Relaxed crystal structures

KIrBi4 (I4/mcm), relaxed in r2SCAN:
{"group": "I4/mcm", "cell": {"a": 6.535, "c": 17.911}, "sites": [["Ir", "4a", 0, 0, 0.25], ["K", "4c", 0, 0, 0], ["Bi", "16l", 0.1739, 0.6739, 0.1621]]}

KNa4Au (I4/mcm), relaxed in r2SCAN:
{"group": "I4/mcm", "cell": {"a": 7.042, "c": 18.978}, "sites": [["Au", "4a", 0, 0, 0.25], ["K", "4c", 0, 0, 0], ["Na", "16l", 0.1781, 0.6781, 0.1714]]}

CsNa4Au (I4/mcm), relaxed in r2SCAN:
{"group": "I4/mcm", "cell": {"a": 7.099, "c": 20.663}, "sites": [["Au", "4a", 0, 0, 0.25], ["Cs", "4c", 0, 0, 0], ["Na", "16l", 0.1779, 0.6779, 0.178]]}

CsNa4Pt (I4/mcm), relaxed in r2SCAN:
{"group": "I4/mcm", "cell": {"a": 7.01, "c": 19.659}, "sites": [["Pt", "4a", 0, 0, 0.25], ["Cs", "4c", 0, 0, 0], ["Na", "16l", 0.1797, 0.6797, 0.1801]]}

CsNa4Cu (I4/mcm), relaxed in r2SCAN:
{"group": "I4/mcm", "cell": {"a": 7.085, "c": 20.718}, "sites": [["Cu", "4a", 0, 0, 0.25], ["Cs", "4c", 0, 0, 0], ["Na", "16l", 0.177, 0.677, 0.178]]}

CsNa2 (I4/mcm), relaxed in r2SCAN:
{"group": "I4/mcm", "cell": {"a": 7.109, "c": 29.946}, "sites": [["Cs", "4a", 0, 0, 0.25], ["Cs", "4c", 0, 0, 0], ["Na", "16l", 0.1772, 0.6772, 0.125]]}

Li2Ba (I4/mcm), relaxed in r2SCAN:
{"group": "I4/mcm", "cell": {"a": 5.939, "c": 24.864}, "sites": [["Ba", "4a", 0, 0, 0.25], ["Ba", "4c", 0, 0, 0], ["Li", "16l", 0.17, 0.67, 0.125]]}

CsHg2 (I4/mcm), relaxed in r2SCAN:
{"group": "I4/mcm", "cell": {"a": 6.451, "c": 24.105}, "sites": [["Cs", "4a", 0, 0, 0.25], ["Cs", "4c", 0, 0, 0], ["Hg", "16l", 0.1737, 0.6737, 0.125]]}

CsNa4Hg (I4/mcm), relaxed in r2SCAN:
{"group": "I4/mcm", "cell": {"a": 7.365, "c": 20.652}, "sites": [["Hg", "4a", 0, 0, 0.25], ["Cs", "4c", 0, 0, 0], ["Na", "16l", 0.1709, 0.6709, 0.176]]}

CsNa4Li (I4/mcm), relaxed in r2SCAN:
{"group": "I4/mcm", "cell": {"a": 7.588, "c": 20.67}, "sites": [["Li", "4a", 0, 0, 0.25], ["Cs", "4c", 0, 0, 0], ["Na", "16l", 0.1624, 0.6624, 0.172]]}

CsLi4Au (I4/mcm), relaxed in r2SCAN:
{"group": "I4/mcm", "cell": {"a": 6.335, "c": 18.494}, "sites": [["Au", "4a", 0, 0, 0.25], ["Cs", "4c", 0, 0, 0], ["Li", "16l", 0.1715, 0.6715, 0.1853]]}

CsNa4Au (I4/mcm), relaxed in r2SCAN:
{"group": "I4/mcm", "cell": {"a": 6.948, "c": 21.713}, "sites": [["Cs", "4a", 0, 0, 0.25], ["Au", "4c", 0, 0, 0], ["Na", "16l", 0.1895, 0.6895, 0.0751]]}
